Relaxed structures from a DFT study of a free-standing (110) film of 7 cation layers cut from rock salt (Fm-3m) AlN; bare

They can include metastable forms, forms that only their symmetry keeps from distorting, and reference structures, such as a clean host or a free molecule. Many lattices were held, and may come from another functional. Learned potentials proposed many of the starting structures, and made any amorphous part.

A film (7 Al and 7 N atoms), relaxed in r2SCAN+rVV10:
14
Lattice="2.8496 0 0 0 4.0299 0 0 0 22.5" pbc="T T F"
N 1.424 4.027 7.017
Al 1.424 2.012 7.103
Al 2.848 4.027 8.311
N 2.848 2.012 8.385
N 1.423 4.027 9.832
Al 1.423 2.012 9.852
N 2.848 2.012 11.25
Al 2.848 4.027 11.25
Al 1.423 2.012 12.648
N 1.423 4.027 12.667
N 2.847 2.012 14.115
Al 2.847 4.027 14.19
Al 1.422 2.012 15.397
N 1.422 4.027 15.483
